Relaxed point defects in Bi6SbO12 (R-3)

Each is one defect in a periodic cell, named by the atoms that it adds and removes. Nearby atoms may have rearranged, and its site needn't be the most stable one. Unless it was free, the lattice is the bulk crystal's, which may come from another functional.

One O vacancy (Bi18O35Sb3), relaxed in PBEsol:
56
Lattice="0 0 9.4282 5.1148 8.8591 0 -10.2296 0 0" pbc="T T T"
Bi 0.768 3.721 0.148
Bi -2.27 6.31 0.095
Bi 1.517 7.721 0.062
O -1.308 4.374 0.624
O -0.631 7.717 0.596
O 1.874 5.6 0.665
O -9.014 1.257 1.022
O -1.575 0.48 1.095
O -4.618 7.251 1.067
O -3.595 2.508 1.988
O -6.426 1.721 2.127
O -5.691 4.568 2.079
O 0.671 4.003 2.667
O -1.876 6.157 2.655
O 1.444 7.663 2.652
Bi 2.329 5.487 3.038
Sb -5.13 2.95 3.143
Bi -1.495 4.146 3.074
Bi -0.756 8.104 3.057
Bi -2.318 0.38 3.21
Bi -8.441 1.787 3.17
Bi -4.314 6.662 3.232
O -3.058 8.508 3.648
O 3.883 7.374 3.683
O -4.617 1.291 4.172
O -6.817 3.271 4.214
O -3.986 4.177 4.215
O -1.184 4.722 5.201
O 1.656 5.503 5.235
O -0.439 7.549 5.214
O -9.043 1.47 5.608
O -1.885 0.387 5.669
O -4.433 7.002 5.686
Bi -2.828 8.456 6.138
Bi 3.622 7.11 6.165
Bi -0.781 2.231 6.296
Sb 0 5.916 6.293
Bi -4.328 0.752 6.384
Bi -7.458 3.411 6.421
Bi -3.613 4.741 6.383
O -6.402 1.446 6.831
O -3.148 2.617 6.843
O -5.823 4.824 6.814
O 0.435 4.276 7.39
O -1.646 6.303 7.382
O 1.173 7.137 7.381
O -0.465 1.673 8.339
O 3.974 7.678 8.317
O -3.449 8.52 8.309
O -4.454 1.075 8.832
O -7.089 3.301 8.864
O -3.878 4.482 8.876
Bi -6.674 1.15 9.232
Bi -2.86 2.548 9.322
Bi -5.915 5.166 9.318
Sb -10.203 0.011 9.418
